Relaxed structures from a DFT study of interstitial Ag near the interface of amorphous HfO2 on amorphous In3GaZn2O8

They can include metastable forms and reference structures, such as a clean host or a free molecule. Learned potentials proposed many of the starting structures, and made any amorphous part.

A periodic cell (AgGa10Hf40In30O160Zn20, charge +3), relaxed in HSE06:
261
Lattice="11 0 0 0 11 0 0 0 26.6804" pbc="T T T"
O 5.907 8.368 0.046
In 1.609 9.321 0.2
O 4.595 5.942 0.412
O 5.067 0.025 0.507
Ga 0.802 4.141 0.73
O 3.325 8.297 0.661
Ag 6.501 6.61 0.785
In 9.543 1.875 0.872
O 10.482 5.487 0.921
Zn 5.066 1.872 1.12
O 0.071 7.939 1.167
O 7.016 4.824 1.357
O 8.316 7.142 1.481
O 7.582 9.723 1.5
In 9.741 9.619 1.649
O 1.933 5.207 1.878
In 4.62 9.566 1.9
O 0.745 10.304 1.872
In 1.882 1.048 1.996
O 0.63 2.713 1.957
In 3.572 6.615 2.118
Ga 0.639 6.553 2.343
Zn 7.225 0.431 2.389
O 3.583 2.224 2.447
In 8.856 5.233 2.391
O 9.254 0.525 2.474
O 6.397 2.219 2.599
Zn 5.825 4.009 2.649
O 9.141 3.207 2.735
Zn 7.155 8.318 2.717
O 5.223 7.76 2.91
O 3.067 10.509 2.967
Zn 2.936 3.888 3.225
O 2.003 7.485 3.179
O 4.545 5.109 3.434
O 5.751 10.628 3.509
O 10.425 6.054 3.61
In 1.468 9.357 3.728
O 10.188 9.142 3.81
Zn 4.25 0.887 3.873
Zn 7.81 2.479 4.03
In 10.986 3.289 4.007
O 7.824 5.677 4.225
O 0.668 1.224 4.283
In 9.891 0.124 4.556
O 7.316 8.217 4.635
O 1.798 4.046 4.72
In 5.603 6.577 4.734
In 9.296 7.397 4.742
O 7.955 0.698 4.942
In 6.567 9.988 5.373
O 3.465 1.303 5.526
O 9.731 3.657 5.577
O 7.008 3.138 5.7
O 3.702 6.915 5.66
O 1.786 9.339 5.758
Ga 8.033 4.697 5.853
In 1.517 1.065 6.271
In 2.541 5.23 6.26
O 4.699 9.686 6.328
O 6.316 5.622 6.373
O 10.608 0.03 6.533
Ga 3.276 8.48 6.534
O 9.844 7.974 6.594
Zn 5.476 3.571 6.937
Ga 4.229 0.388 6.958
In 7.593 1.439 7.002
Zn 0.294 9.18 7.039
O 7.42 10.355 7.205
O 5.543 1.559 7.409
O 8.836 5.327 7.398
O 3.834 4.307 7.516
O 0.958 5.508 7.486
In 10.541 3.951 7.659
O 2.7 0.246 7.922
O 0.845 2.243 7.899
Ga 9.133 7.035 7.981
O 9.077 2.326 8.053
Zn 6.319 6.07 8.223
O 2.754 8.108 8.248
In 10.284 0.586 8.583
O 7.521 7.548 8.747
O 6.326 4.097 8.797
O 0.452 9.781 8.892
Zn 1.448 6.707 9.004
In 7.017 9.64 9.105
O 10.404 7.024 9.303
Zn 2.106 1.934 9.375
Zn 5.416 1.312 9.455
In 4.291 4.466 9.593
In 2.584 9.766 9.568
O 5.013 10.383 9.566
O 7.295 1.283 9.686
O 9.015 10.049 9.735
In 8.008 3.382 9.764
O 10.015 4.244 9.783
O 3.974 2.451 9.88
O 5.257 6.412 9.874
O 2.642 5.669 10.261
Ga 10.483 8.808 10.289
O 10.413 1.203 10.525
O 1.309 8.053 10.731
O 2.307 0.451 10.751
Ga 9.793 5.907 10.794
In 6.995 7.052 11.037
In 8.498 0.593 11.238
O 1.647 2.966 11.187
O 8.002 5.267 11.17
In 3.768 7.178 11.175
O 6.63 9.064 11.163
O 9.155 7.665 11.339
O 3.559 9.15 11.549
Ga 5.154 10.119 11.548
In 10.606 3.034 11.574
Zn 0.744 0.387 11.848
O 8.51 2.704 11.766
In 3.562 1.909 11.926
O 4.053 4.076 12.085
In 2.031 4.783 12.113
O 10.788 9.698 12.107
O 5.43 0.875 12.206
O 10.873 5.229 12.172
O 5.406 6.76 12.58
In 1.316 8.339 12.809
Zn 8.061 4.208 12.908
O 8.04 10.698 13.001
In 9.112 8.806 13.097
O 10.854 1.538 13.162
O 2.611 6.611 13.18
Ga 4.99 5.088 13.262
O 2.654 1.016 13.594
O 5.205 9.854 13.679
O 6.404 4.088 13.792
O 10.698 7.498 13.87
O 1.263 3.961 13.964
Zn 5.874 8.055 14.036
O 7.733 7.746 14.112
Hf 6.386 0.394 14.202
O 9.204 4.612 14.415
Hf 10.981 5.59 14.37
Zn 3.393 10.369 14.367
Zn 9.823 0.765 14.691
Hf 1.224 2.057 14.68
O 2.233 8.775 14.696
O 4.346 5.296 15.004
O 5.24 1.92 15.087
Hf 3.176 6.985 15.329
O 0.547 0.001 15.403
O 8.123 0.403 15.371
Zn 8.295 6.718 15.573
O 10.468 2.46 15.666
O 4.9 7.998 15.729
Hf 5.858 3.889 15.755
O 1.506 5.945 15.822
O 2.505 2.37 16.24
O 5.897 10.75 16.201
O 10.018 5.944 16.262
O 7.517 2.78 16.359
Hf 9.261 3.868 16.422
O 7.004 5.415 16.399
O 3.183 10.676 16.359
Hf 1.373 9.746 16.65
Hf 4.379 1.216 16.816
O 7.658 7.918 17.095
Hf 7.847 0.892 17.285
O 2.541 7.808 17.313
O 10.845 8.266 17.343
Hf 5.864 8.948 17.281
O 4.708 3.414 17.359
O 0.168 4.116 17.6
Hf 0.629 6.372 17.627
O 9.564 10.661 17.645
Hf 2.035 3.287 17.92
O 8.669 4.628 18.229
O 5.984 1.276 18.289
O 9.264 2.039 18.271
Hf 9.1 8.797 18.323
Hf 7.103 5.993 18.364
O 5.318 7.301 18.407
O 7.301 10.056 18.516
O 1.394 10.609 18.503
O 3.406 1.865 18.68
O 2.207 5.179 18.717
O 4.643 9.775 18.776
O 0.913 2.09 19.085
Hf 3.521 8.052 19.172
Hf 10.531 0.514 19.251
Hf 5.242 2.968 19.393
Hf 10.091 3.642 19.418
O 6.114 4.729 19.446
O 10.701 5.856 19.53
O 8.368 7.171 19.501
O 1.483 7.702 19.78
O 10.15 9.411 19.935
Hf 2.615 0.564 20.058
Hf 6.235 10.965 20.138
O 6.809 2.212 20.494
Hf 1.542 5.756 20.62
O 3.69 6.621 20.603
O 9.915 1.919 20.704
O 8.759 4.456 20.75
O 4.565 1.032 20.756
O 2.961 9.588 20.77
O 0.757 0.113 21.003
O 0.546 3.971 21.023
O 4.311 3.69 21.099
Hf 9.32 6.327 21.131
O 7.954 10.829 21.094
Hf 0.728 9.034 21.219
O 2.34 1.912 21.635
O 5.825 9.559 21.68
Hf 7.466 3.424 21.894
O 0.134 6.94 21.928
Hf 0.391 2.114 22.035
Hf 4.435 5.503 22.11
O 8.017 7.579 22.098
O 6.434 5.166 22.379
O 2.328 5.653 22.518
Hf 7.922 9.53 22.534
Hf 4.121 2.175 22.606
Hf 4.013 9.23 22.598
O 10.089 9.346 22.74
O 1.984 8.575 22.87
O 8.899 5.378 23.071
O 4.012 0.137 23.169
O 6.178 2.329 23.217
O 8.841 2.624 23.209
O 4.741 7.342 23.266
O 4.055 4.079 23.569
O 0.585 0.652 23.712
O 0.403 3.213 23.799
Hf 7.278 6.543 23.762
Hf 1.375 6.867 23.765
O 8.507 10.839 24.162
O 7.127 8.562 24.342
Hf 9.725 4.184 24.479
Hf 10.43 10.201 24.541
Hf 7.536 1.632 24.574
O 3.19 1.974 24.594
O 3.818 9.261 24.819
O 6.09 0.173 24.884
O 10.952 5.907 24.883
O 5.76 5.761 24.994
O 2.84 6.277 25.133
Hf 4.092 0.218 25.249
O 0.543 8.488 25.227
Hf 1.125 1.88 25.273
Hf 4.471 7.437 25.435
O 8.124 3.368 25.485
Hf 3.784 4.301 25.478
O 8.405 6.17 25.461
Hf 7.251 9.885 26.043
Zn 6.672 4.339 26.114
O 9.226 9.117 26.149
O 10.767 0.532 26.152
O 10.599 3.144 26.225
Hf 9.988 7.091 26.249
O 2.112 3.567 26.256
O 5.148 3.133 26.357
O 2.356 0.356 26.494
O 7.909 0.902 26.563

A periodic cell (AgGa10Hf40In30O160Zn20, charge +2, net moment 1 μB), relaxed in HSE06:
261
Lattice="11 0 0 0 11 0 0 0 26.6804" pbc="T T T"
In 1.608 9.322 0.208
O 4.448 5.859 0.342
O 4.999 0.099 0.526
Ga 0.786 4.109 0.735
Ag 6.626 6.73 0.681
O 3.327 8.295 0.658
In 9.592 1.823 0.908
O 10.492 5.464 0.919
Zn 5.004 1.923 1.141
O 0.205 7.896 1.152
O 7.11 4.846 1.345
O 7.513 9.731 1.475
O 8.585 7.294 1.679
In 9.694 9.479 1.702
O 0.569 2.655 1.922
O 1.926 5.132 1.914
In 4.653 9.559 1.858
O 0.704 10.278 1.889
In 1.857 1.015 2.01
In 3.598 6.575 2.077
Zn 7.196 0.45 2.328
In 8.881 5.245 2.389
Ga 0.676 6.507 2.361
O 9.23 0.452 2.473
O 3.531 2.208 2.469
O 6.355 2.226 2.62
Zn 5.889 4.068 2.577
Zn 7.15 8.285 2.702
O 9.145 3.196 2.795
O 5.229 7.738 2.881
O 3.068 10.473 2.947
O 2.052 7.423 3.203
Zn 2.962 3.88 3.263
O 4.573 5.091 3.429
O 5.752 10.626 3.504
O 10.491 5.973 3.648
In 1.492 9.301 3.709
O 10.218 9.109 3.844
Zn 4.246 0.865 3.852
Zn 7.771 2.459 4.023
In 10.975 3.335 4.019
O 0.655 1.259 4.283
O 7.865 5.673 4.252
In 9.902 0.121 4.527
O 7.304 8.202 4.638
In 5.613 6.571 4.723
In 9.299 7.363 4.71
O 1.814 4.008 4.759
O 7.967 0.692 4.956
In 6.574 9.984 5.357
O 3.462 1.291 5.509
O 9.762 3.687 5.633
O 7.027 3.129 5.718
O 3.722 6.902 5.681
O 1.791 9.307 5.75
Ga 8.055 4.685 5.87
In 1.513 1.091 6.254
In 2.546 5.231 6.268
O 4.703 9.683 6.329
O 6.311 5.602 6.37
O 10.615 0.031 6.52
Ga 3.284 8.473 6.535
O 9.842 7.945 6.577
Ga 4.227 0.386 6.939
Zn 5.484 3.574 6.928
In 7.6 1.428 6.998
Zn 0.28 9.176 7.008
O 7.413 10.346 7.206
O 5.543 1.552 7.405
O 3.832 4.286 7.521
O 8.804 5.314 7.452
O 0.968 5.511 7.504
In 10.547 3.956 7.674
O 2.7 0.255 7.913
O 0.844 2.242 7.907
Ga 9.13 7.034 7.977
O 9.075 2.313 8.07
Zn 6.336 6.059 8.216
O 2.778 8.105 8.258
In 10.296 0.581 8.576
O 6.324 4.087 8.806
O 7.52 7.553 8.752
O 0.453 9.768 8.875
Zn 1.454 6.716 9.008
In 7.013 9.645 9.104
O 10.399 7.023 9.304
Zn 5.41 1.308 9.441
Zn 2.115 1.929 9.367
In 4.295 4.465 9.588
In 2.591 9.771 9.555
O 5.001 10.38 9.576
O 7.286 1.266 9.696
O 9.018 10.044 9.736
In 8.01 3.372 9.761
O 10.023 4.238 9.794
O 3.975 2.45 9.885
O 5.263 6.409 9.87
O 2.649 5.668 10.264
Ga 10.485 8.805 10.28
O 10.416 1.198 10.523
O 2.307 0.447 10.748
O 1.307 8.05 10.725
Ga 9.795 5.906 10.795
In 7 7.053 11.03
In 8.503 0.586 11.238
O 1.651 2.964 11.192
O 8.005 5.265 11.17
In 3.776 7.18 11.167
O 6.627 9.065 11.162
O 9.155 7.664 11.341
In 10.608 3.03 11.574
O 3.554 9.146 11.559
Ga 5.15 10.12 11.552
Zn 0.747 0.385 11.847
O 8.511 2.7 11.766
In 3.562 1.911 11.927
O 4.054 4.074 12.092
In 2.034 4.784 12.114
O 10.793 9.696 12.104
O 5.426 0.876 12.215
O 10.876 5.23 12.174
O 5.411 6.76 12.578
In 1.325 8.339 12.802
Zn 8.063 4.206 12.908
O 8.045 10.697 13.005
In 9.118 8.805 13.097
O 10.853 1.536 13.161
O 2.612 6.61 13.18
Ga 4.992 5.091 13.263
O 2.652 1.014 13.591
O 5.208 9.853 13.68
O 6.406 4.092 13.795
O 10.705 7.5 13.867
O 1.263 3.96 13.966
Zn 5.877 8.054 14.036
O 7.736 7.746 14.11
Hf 6.384 0.398 14.205
O 9.207 4.611 14.415
Hf 10.983 5.592 14.372
Zn 3.396 10.37 14.368
Zn 9.821 0.764 14.694
Hf 1.222 2.056 14.681
O 2.236 8.777 14.692
O 4.345 5.301 15.004
O 5.239 1.926 15.089
Hf 3.175 6.99 15.332
O 8.118 0.414 15.372
O 0.545 10.999 15.401
Zn 8.295 6.723 15.578
O 10.469 2.46 15.665
O 4.9 8.001 15.727
Hf 5.855 3.894 15.761
O 1.506 5.949 15.825
O 2.504 2.375 16.236
O 5.892 10.755 16.198
O 10.017 5.948 16.261
O 7.516 2.789 16.357
Hf 9.264 3.87 16.426
O 6.997 5.424 16.398
O 3.182 10.683 16.355
Hf 1.375 9.748 16.654
Hf 4.378 1.224 16.821
O 7.655 7.928 17.088
Hf 7.843 0.902 17.289
O 2.543 7.815 17.31
O 10.843 8.274 17.338
Hf 5.859 8.955 17.284
O 4.702 3.421 17.36
O 0.168 4.123 17.596
Hf 0.63 6.381 17.635
O 9.558 10.671 17.639
Hf 2.035 3.296 17.917
O 8.666 4.635 18.227
O 5.98 1.288 18.288
O 9.264 2.052 18.259
Hf 9.095 8.806 18.319
Hf 7.098 5.999 18.365
O 5.318 7.306 18.408
O 7.296 10.063 18.514
O 1.392 10.618 18.496
O 3.402 1.872 18.678
O 2.21 5.187 18.713
O 4.639 9.781 18.769
O 0.913 2.098 19.075
Hf 10.533 0.524 19.244
Hf 3.522 8.055 19.184
Hf 5.232 2.974 19.413
Hf 10.088 3.652 19.422
O 6.107 4.734 19.437
O 10.698 5.859 19.521
O 8.369 7.178 19.49
O 1.481 7.706 19.763
O 10.143 9.424 19.925
Hf 2.618 0.576 20.066
Hf 6.228 10.971 20.146
O 6.809 2.236 20.494
Hf 1.542 5.762 20.623
O 3.688 6.629 20.619
O 9.919 1.924 20.69
O 4.564 1.054 20.751
O 8.756 4.463 20.755
O 2.959 9.597 20.758
O 0.756 0.12 20.994
O 0.545 3.976 21.013
O 4.316 3.707 21.128
Hf 9.312 6.336 21.133
O 7.95 10.854 21.087
Hf 0.726 9.042 21.21
O 2.338 1.919 21.637
O 5.821 9.563 21.66
Hf 7.452 3.443 21.909
O 0.126 6.954 21.904
Hf 0.385 2.114 22.037
O 8.011 7.591 22.076
Hf 4.422 5.518 22.162
O 6.428 5.185 22.398
O 2.307 5.656 22.517
Hf 7.944 9.542 22.524
Hf 4.112 2.194 22.641
Hf 4.01 9.24 22.605
O 10.088 9.357 22.729
O 1.973 8.589 22.846
O 8.902 5.405 23.081
O 4.053 0.146 23.16
O 6.17 2.337 23.211
O 8.846 2.626 23.192
O 4.743 7.367 23.274
O 4.055 4.102 23.626
O 0.57 0.655 23.695
O 0.404 3.217 23.787
Hf 7.289 6.575 23.777
Hf 1.353 6.888 23.762
O 8.513 10.862 24.165
O 7.18 8.595 24.313
Hf 9.728 4.185 24.477
Hf 10.426 10.207 24.549
Hf 7.529 1.658 24.583
O 3.152 1.929 24.575
O 3.76 9.274 24.804
O 6.087 0.197 24.905
O 10.945 5.906 24.881
O 5.784 5.833 25.02
O 2.796 6.324 25.087
O 0.537 8.491 25.212
Hf 4.08 0.213 25.262
Hf 1.12 1.876 25.263
O 8.068 3.44 25.41
O 8.411 6.255 25.491
Hf 4.448 7.456 25.468
Hf 3.76 4.377 25.556
Hf 7.268 9.906 26.028
O 10.77 0.529 26.136
O 10.565 3.133 26.205
O 2.093 3.56 26.249
Zn 6.647 4.377 26.165
O 9.249 9.123 26.176
Hf 10.033 7.101 26.274
O 5.126 3.156 26.366
O 2.33 0.351 26.498
O 7.918 0.951 26.569
O 5.847 8.512 26.633

A periodic cell (AgGa10Hf40In30O160Zn20, charge +1), relaxed in HSE06:
261
Lattice="11 0 0 0 11 0 0 0 26.6804" pbc="T T T"
In 1.605 9.335 0.225
O 4.323 5.772 0.271
Ag 7.109 7.031 0.483
O 4.807 0.171 0.553
O 3.307 8.269 0.648
Ga 0.751 4.094 0.734
In 9.594 1.814 0.938
O 10.45 5.492 0.896
Zn 4.856 1.98 1.146
O 0.237 7.87 1.134
O 7.096 4.982 1.389
O 7.51 9.696 1.44
In 9.693 9.419 1.788
In 4.606 9.566 1.827
O 0.48 2.673 1.939
O 1.899 5.087 1.914
O 0.703 10.284 1.895
In 3.618 6.538 2.027
Zn 7.158 0.475 2.187
In 1.705 1.045 2.377
In 8.843 5.255 2.406
Ga 0.667 6.464 2.357
O 8.774 7.48 2.379
O 9.206 0.422 2.49
O 3.436 2.212 2.522
Zn 5.904 4.106 2.538
O 6.252 2.219 2.638
Zn 7.021 8.311 2.738
O 9.08 3.191 2.837
O 5.153 7.752 2.885
O 3.048 10.459 3.023
O 2.055 7.359 3.197
Zn 2.95 3.912 3.308
O 4.563 5.088 3.434
O 5.774 10.612 3.465
O 10.556 5.791 3.668
Zn 4.309 0.882 3.829
In 1.525 9.22 3.761
Zn 7.69 2.428 4.015
In 10.918 3.514 4.04
O 10.339 9.173 3.957
O 0.633 1.341 4.295
O 7.864 5.636 4.309
In 9.891 0.166 4.536
In 9.243 7.38 4.575
In 5.599 6.564 4.739
O 7.184 8.168 4.723
O 1.817 3.969 4.828
O 7.949 0.688 4.984
In 6.557 9.994 5.364
O 3.459 1.282 5.484
O 7.015 3.106 5.738
O 9.749 3.681 5.708
O 3.722 6.889 5.727
O 1.804 9.251 5.806
Ga 8.04 4.665 5.904
In 1.514 1.175 6.26
In 2.54 5.232 6.302
O 6.257 5.547 6.39
O 4.697 9.689 6.356
O 10.64 0.07 6.516
O 9.804 7.904 6.498
Ga 3.3 8.458 6.586
Ga 4.207 0.393 6.928
Zn 5.464 3.578 6.928
Zn 0.217 9.17 6.948
In 7.59 1.431 7.014
O 7.408 10.352 7.222
O 5.524 1.548 7.416
O 3.793 4.236 7.55
O 8.744 5.296 7.515
O 0.958 5.53 7.529
In 10.534 3.974 7.705
O 2.685 0.292 7.916
O 0.838 2.271 7.929
Ga 9.111 7.04 7.933
O 9.065 2.303 8.102
Zn 6.357 6.043 8.22
O 2.839 8.091 8.325
In 10.304 0.579 8.574
O 7.512 7.563 8.747
O 6.309 4.068 8.828
O 0.441 9.748 8.841
Zn 1.445 6.734 9.021
In 6.999 9.651 9.108
O 10.37 7.03 9.282
Zn 5.394 1.303 9.437
Zn 2.118 1.941 9.374
In 2.579 9.788 9.542
In 4.294 4.459 9.596
O 4.973 10.377 9.593
O 7.267 1.251 9.713
O 9.015 10.043 9.739
In 8.002 3.366 9.767
O 10.024 4.236 9.812
O 3.971 2.446 9.907
O 5.271 6.4 9.87
O 2.651 5.669 10.27
Ga 10.473 8.801 10.261
O 10.418 1.197 10.524
O 2.298 0.447 10.749
O 1.281 8.041 10.716
Ga 9.791 5.911 10.783
In 7.003 7.056 11.021
In 3.783 7.192 11.137
In 8.506 0.582 11.235
O 1.648 2.966 11.201
O 8.004 5.266 11.17
O 6.609 9.064 11.161
O 9.15 7.665 11.339
In 10.607 3.031 11.58
O 3.528 9.143 11.58
Ga 5.131 10.119 11.558
O 8.509 2.697 11.769
Zn 0.742 0.385 11.85
In 3.559 1.914 11.937
O 4.051 4.074 12.1
In 2.033 4.791 12.114
O 10.793 9.696 12.099
O 5.418 0.874 12.225
O 10.876 5.241 12.17
O 5.405 6.764 12.569
In 1.334 8.344 12.789
Zn 8.064 4.212 12.904
O 8.043 10.692 13.002
In 9.126 8.805 13.094
O 10.847 1.535 13.161
O 2.605 6.609 13.182
Ga 4.99 5.098 13.261
O 2.646 1.011 13.59
O 5.207 9.85 13.675
O 6.406 4.098 13.789
O 10.71 7.509 13.864
O 1.256 3.957 13.963
Zn 5.88 8.052 14.025
O 7.738 7.74 14.097
Hf 6.385 0.395 14.2
O 9.215 4.611 14.406
Hf 10.988 5.601 14.364
Zn 3.396 10.369 14.365
Zn 9.823 0.755 14.693
Hf 1.218 2.054 14.681
O 2.239 8.779 14.683
O 4.348 5.302 15.004
O 5.244 1.926 15.082
Hf 3.177 6.994 15.324
O 8.121 0.406 15.369
O 0.549 10.996 15.392
Zn 8.3 6.724 15.568
O 10.464 2.45 15.664
O 4.907 8 15.717
Hf 5.859 3.891 15.756
O 1.509 5.95 15.813
O 2.507 2.373 16.226
O 10.021 5.952 16.25
O 5.892 10.752 16.185
O 7.524 2.788 16.346
O 3.184 10.685 16.346
Hf 9.269 3.874 16.417
O 7.006 5.422 16.386
Hf 1.379 9.748 16.651
Hf 4.387 1.219 16.818
O 7.667 7.931 17.072
Hf 7.855 0.903 17.286
O 4.705 3.412 17.349
O 2.55 7.819 17.291
O 10.85 8.274 17.323
Hf 5.869 8.955 17.273
O 0.176 4.119 17.578
Hf 0.638 6.383 17.625
O 9.573 10.673 17.632
Hf 2.041 3.289 17.909
O 8.673 4.632 18.215
O 5.995 1.286 18.276
O 9.263 2.047 18.265
Hf 9.104 8.806 18.309
Hf 7.109 5.999 18.354
O 5.333 7.308 18.393
O 7.309 10.063 18.501
O 1.399 10.616 18.488
O 3.409 1.863 18.668
O 2.223 5.184 18.683
O 4.652 9.784 18.744
O 0.91 2.096 19.058
Hf 10.539 0.521 19.249
Hf 3.532 8.059 19.172
Hf 5.245 2.968 19.409
Hf 10.101 3.647 19.415
O 6.109 4.734 19.41
O 10.707 5.851 19.498
O 8.384 7.173 19.472
O 1.489 7.701 19.726
O 10.156 9.418 19.912
Hf 2.64 0.565 20.066
Hf 6.256 10.977 20.146
O 6.827 2.232 20.484
Hf 1.559 5.756 20.593
O 3.702 6.63 20.592
O 4.584 1.051 20.733
O 9.933 1.927 20.698
O 8.764 4.453 20.741
O 2.98 9.588 20.727
O 0.772 0.113 20.983
O 0.564 3.976 20.988
O 4.33 3.695 21.109
Hf 9.327 6.329 21.122
O 7.989 10.857 21.067
Hf 0.745 9.035 21.189
O 2.356 1.915 21.627
O 5.858 9.577 21.651
Hf 7.482 3.419 21.919
O 0.145 6.956 21.866
Hf 0.408 2.112 22.041
O 8.032 7.597 22.048
Hf 4.452 5.514 22.144
O 6.459 5.158 22.38
O 2.331 5.627 22.465
Hf 7.975 9.55 22.516
Hf 4.131 2.195 22.643
Hf 4.047 9.21 22.604
O 10.098 9.366 22.721
O 2.009 8.576 22.794
O 4.055 0.135 23.13
O 8.925 5.398 23.06
O 6.184 2.308 23.199
O 8.844 2.616 23.232
O 4.825 7.334 23.222
O 4.097 4.11 23.604
O 0.561 0.649 23.674
Hf 7.307 6.573 23.748
Hf 1.413 6.875 23.715
O 0.402 3.202 23.781
O 8.512 10.873 24.19
O 7.228 8.587 24.295
Hf 9.717 4.172 24.485
Hf 7.499 1.685 24.639
O 3.185 1.954 24.572
Hf 10.432 10.216 24.553
O 3.801 9.214 24.731
O 0.028 5.857 24.821
O 6.088 0.202 24.954
O 5.859 5.878 25.036
O 2.833 6.311 24.995
Hf 4.052 0.166 25.23
O 0.568 8.471 25.163
Hf 1.116 1.842 25.27
O 8.006 3.502 25.404
O 8.527 6.287 25.441
Hf 3.724 4.327 25.548
Hf 4.497 7.41 25.512
Hf 7.296 9.883 26.004
O 10.699 0.554 26.117
O 2.232 0.221 26.233
O 10.535 3.138 26.203
Hf 10.19 7.104 26.165
O 9.288 9.071 26.192
O 2.062 3.517 26.261
Zn 6.621 4.477 26.268
O 5.14 3.17 26.366
O 7.88 0.974 26.636
O 5.769 8.65 26.578
